Relaxed structures: Fm-3m Cs2SnCl6(110) on F-43m InP(110)

1 cell of Cs2SnCl6(110) on 3 of InP(110), with [1-10] along [1-1-2]; the film is strained by −0.9% and −0.9% in the plane and +0.8% along its normal. The learned potential PET-MAD placed the film on the substrate, for up to three pairs of terminations. DFT then relaxed up to 6 Å on each side of the interface, with the rest of the substrate held and the rest of the film rigid, and the same atoms of each slab alone.

The interface (30 Cl, 10 Cs, 33 In, 33 P and 5 Sn atoms), relaxed in r2SCAN+rVV10:
111
Lattice="4.162 5.886 0 -8.3241 5.886 0 0 0 56" pbc="T T F"
P -2.083 4.235 7.254
P 2.079 4.235 7.254
P -2.083 10.121 7.254
In -4.165 5.468 7.915
In -0.003 5.468 7.915
In -4.165 11.354 7.915
In -2.078 2.93 9.474
In -6.24 8.816 9.474
In -2.078 8.816 9.474
P 0.002 1.466 9.574
P -4.16 7.352 9.574
P 0.002 7.352 9.574
P -2.08 4.383 11.608
P 2.082 4.383 11.608
P -2.08 10.269 11.608
In -4.16 5.865 11.668
In 0.002 5.865 11.668
In -4.16 11.752 11.668
P 0 1.472 13.714
In -2.081 2.943 13.714
In 2.081 2.943 13.714
P -4.162 7.357 13.714
P 0 7.357 13.714
In -2.081 8.829 13.714
In 0 0 15.795
P -6.243 4.414 15.795
P -2.081 4.415 15.795
P 2.081 4.415 15.795
In -4.162 5.886 15.795
In 0 5.886 15.795
P 0 1.472 17.876
In -2.081 2.943 17.876
In 2.081 2.943 17.876
P -4.162 7.357 17.876
P 0 7.357 17.876
In -2.081 8.829 17.876
In 0 0 19.957
P -6.243 4.414 19.957
P -2.081 4.415 19.957
P 2.081 4.415 19.957
In -4.162 5.886 19.957
In 0 5.886 19.957
P 0 1.472 22.038
In -2.081 2.943 22.038
In 2.081 2.943 22.038
P -4.162 7.357 22.038
P 0 7.357 22.038
In -2.081 8.829 22.038
P -2.099 4.465 24.049
In -4.21 5.908 24.135
In 0.02 5.88 24.109
In -4.152 11.754 24.099
P 2.086 4.383 24.167
P -2.087 10.259 24.162
In -2.104 2.903 26.02
P 0.008 1.493 26.183
P -4.161 7.339 26.248
P -0.025 7.365 26.188
In 2.098 2.979 26.342
In -2.098 8.862 26.336
In -4.198 11.404 27.885
P -2.087 4.475 28.024
In 0.173 5.752 28.13
In -4.372 5.775 28.256
P 2.1 4.229 28.589
P -2.159 10.114 28.55
Cl -1.847 2.916 29.417
Cl -0.38 6.846 30.317
Cl -4.341 7.026 30.369
Sn -2.054 4.716 32.147
Cs -2.134 9.129 32.172
Cl 0.004 3.286 32.364
Cs 2.112 6.142 32.466
Cl -3.218 3.283 33.945
Cl -1.194 6.23 33.98
Cl -7.274 6.047 34.246
Cl -5.11 9.096 34.238
Cs -0.073 3.234 35.898
Cl 2.195 6.042 35.973
Cs -4.114 6.085 36.01
Cl -2.14 9.114 36.004
Sn -4.127 10.514 35.99
Cl -7.318 6.059 37.718
Cl -5.151 9.119 37.718
Cl -3.072 3.235 37.909
Cl -1.072 6.057 37.909
Cl -0.075 3.227 39.648
Sn -2.072 4.645 39.647
Cl -4.069 6.064 39.646
Cs 2.096 6.112 39.647
Cs -2.08 9.067 39.647
Cl -3.07 3.233 41.385
Cl -1.075 6.059 41.384
Cl -7.315 6.057 41.576
Cl -5.153 9.121 41.575
Cs -0.01 3.19 43.326
Cs -4.131 6.104 43.324
Cl 2.172 6.061 43.316
Cl -2.157 9.116 43.314
Sn -4.153 10.532 43.309
Cl -7.323 6.048 45.067
Cl -5.145 9.129 45.068
Cl -3.061 3.244 45.255
Cl -1.08 6.039 45.254
Cs -2.003 9.012 46.938
Cl -0.069 3.224 46.983
Sn -2.073 4.643 47.046
Cl -4.075 6.062 46.978
Cs 2.027 6.164 46.952
Cl -3.088 3.211 48.711
Cl -1.062 6.079 48.709

The strained slab of Fm-3m Cs2SnCl6(110) alone (30 Cl, 10 Cs and 5 Sn atoms), relaxed in r2SCAN+rVV10:
45
Lattice="4.162 5.886 0 -8.3241 5.886 0 0 0 32" pbc="T T F"
Cl -3.103 3.203 6.95
Cl -1.065 6.085 6.95
Sn -2.083 4.643 8.606
Cl -0.077 3.224 8.687
Cl -4.089 6.062 8.69
Cs 2.009 6.166 8.723
Cs -2.01 9.008 8.729
Cl -3.071 3.245 10.408
Cl -1.093 6.041 10.408
Cl -7.332 6.051 10.585
Cl -5.157 9.125 10.585
Cs -0.024 3.191 12.324
Cs -4.139 6.101 12.325
Cl 2.162 6.058 12.336
Cl -2.165 9.119 12.337
Sn -4.164 10.532 12.338
Cl -7.328 6.059 14.071
Cl -5.161 9.119 14.071
Cl -3.082 3.235 14.262
Cl -1.082 6.057 14.262
Cl -0.085 3.227 16.001
Sn -2.082 4.645 16
Cl -4.079 6.064 15.999
Cs 2.086 6.112 16
Cs -2.09 9.067 16
Cl -3.08 3.233 17.738
Cl -1.085 6.059 17.737
Cl -7.325 6.057 17.929
Cl -5.163 9.121 17.928
Cs -0.02 3.19 19.679
Cs -4.141 6.104 19.677
Cl 2.162 6.061 19.669
Cl -2.167 9.116 19.667
Sn -4.163 10.532 19.662
Cl -7.333 6.048 21.42
Cl -5.155 9.129 21.421
Cl -3.071 3.244 21.608
Cl -1.09 6.039 21.607
Cl -0.079 3.224 23.336
Cl -4.085 6.062 23.331
Cs 2.017 6.164 23.305
Cs -2.013 9.012 23.291
Sn -2.083 4.643 23.399
Cl -3.098 3.211 25.064
Cl -1.072 6.079 25.062
